Relaxed crystal structures

SrSbS2F (Pnma), relaxed in HSE06+D3:
{"group": "Pnma", "cell": {"a": 25.849, "b": 3.913, "c": 4.089}, "sites": [["Sr", "4c", 0.1942, 0.25, 0.5659], ["Sb", "4c", 0.0592, 0.75, 0.1386], ["S", "4c", 0.1498, 0.75, 0.066], ["S", "4c", 0.0603, 0.25, 0.5358], ["F", "4c", 0.2494, 0.25, 0.068]]}

BaSbS2F (Pnma), relaxed in HSE06+D3:
{"group": "Pnma", "cell": {"a": 26.32, "b": 3.999, "c": 4.33}, "sites": [["Ba", "4c", 0.19, 0.25, 0.557], ["Sb", "4c", 0.0555, 0.75, 0.1536], ["S", "4c", 0.1437, 0.75, 0.0579], ["S", "4c", 0.0585, 0.25, 0.5201], ["F", "4c", 0.248, 0.25, 0.0589]]}

BaMg2SbAs (Pnma), relaxed in HSE06+D3:
{"group": "Pnma", "cell": {"a": 10.498, "b": 4.446, "c": 11.567}, "sites": [["Ba", "4c", 0.2481, 0.25, 0.3167], ["Mg", "4c", 0.0547, 0.25, 0.5927], ["Mg", "4c", 0.0982, 0.25, 0.0447], ["Sb", "4c", 0.4799, 0.25, 0.6746], ["As", "4c", 0.3398, 0.25, 0.026]]}

KMg2SbTe (Pnma), relaxed in HSE06+D3:
{"group": "Pnma", "cell": {"a": 10.963, "b": 4.603, "c": 11.889}, "sites": [["K", "4c", 0.2557, 0.25, 0.3164], ["Mg", "4c", 0.0469, 0.25, 0.6183], ["Mg", "4c", 0.0873, 0.25, 0.0493], ["Sb", "4c", 0.4744, 0.25, 0.6647], ["Te", "4c", 0.3444, 0.25, 0.0304]]}

KMgZnSbTe (Pnma), relaxed in HSE06+D3:
{"group": "Pnma", "cell": {"a": 10.965, "b": 4.451, "c": 11.636}, "sites": [["K", "4c", 0.2594, 0.25, 0.3178], ["Mg", "4c", 0.0425, 0.25, 0.6177], ["Zn", "4c", 0.0844, 0.25, 0.0498], ["Sb", "4c", 0.4718, 0.25, 0.6586], ["Te", "4c", 0.3387, 0.25, 0.0303]]}

LiBaMgSbTe (Pnma), relaxed in HSE06+D3:
{"group": "Pnma", "cell": {"a": 10.632, "b": 4.534, "c": 11.729}, "sites": [["Ba", "4c", 0.2454, 0.25, 0.3159], ["Li", "4c", 0.0523, 0.25, 0.6014], ["Mg", "4c", 0.0836, 0.25, 0.0482], ["Sb", "4c", 0.4856, 0.25, 0.6762], ["Te", "4c", 0.3407, 0.25, 0.0297]]}

BaSbS2F (Pnma), relaxed in HSE06+D3:
{"group": "Pnma", "cell": {"a": 27.873, "b": 3.998, "c": 4.262}, "sites": [["Ba", "4c", 0.0571, 0.25, 0.7483], ["Sb", "4c", 0.1854, 0.75, 0.3031], ["S", "4c", 0.1012, 0.75, 0.2496], ["S", "4c", 0.1901, 0.25, 0.6836], ["F", "4c", 0.0016, 0.25, 0.2488]]}

YSbS3 (Pnma), relaxed in rev-vdW-DF2:
{"group": "Pnma", "cell": {"a": 10.819, "b": 3.948, "c": 10.634}, "sites": [["Y", "4c", 0.9885, 0.25, 0.1692], ["Sb", "4c", 0.3307, 0.25, 0.9609], ["S", "4c", 0.046, 0.25, 0.6367], ["S", "4c", 0.2217, 0.25, 0.3026], ["S", "4c", 0.3841, 0.25, 0.5627]]}

ScSbS3 (Pnma), relaxed in HSE06+D3:
{"group": "Pnma", "cell": {"a": 10.504, "b": 3.752, "c": 10.073}, "sites": [["Sc", "4c", 0.9931, 0.25, 0.1685], ["Sb", "4c", 0.3257, 0.25, 0.9615], ["S", "4c", 0.0416, 0.25, 0.644], ["S", "4c", 0.2273, 0.25, 0.2961], ["S", "4c", 0.3888, 0.25, 0.5584]]}

Sb2SeS2 (Pnma), relaxed in HSE06+D3:
{"group": "Pnma", "cell": {"a": 11.067, "b": 3.84, "c": 11.132}, "sites": [["Sb", "4c", 0.026, 0.25, 0.1691], ["Sb", "4c", 0.3433, 0.25, 0.9559], ["Se", "4c", 0.0608, 0.25, 0.6296], ["S", "4c", 0.2113, 0.25, 0.3012], ["S", "4c", 0.3748, 0.25, 0.5575]]}

SbAsS3 (Pnma), relaxed in HSE06+D3:
{"group": "Pnma", "cell": {"a": 11.166, "b": 3.651, "c": 10.584}, "sites": [["As", "4c", 0.0492, 0.25, 0.1745], ["Sb", "4c", 0.3492, 0.25, 0.9728], ["S", "4c", 0.0458, 0.25, 0.6319], ["S", "4c", 0.2133, 0.25, 0.3017], ["S", "4c", 0.3766, 0.25, 0.5558]]}
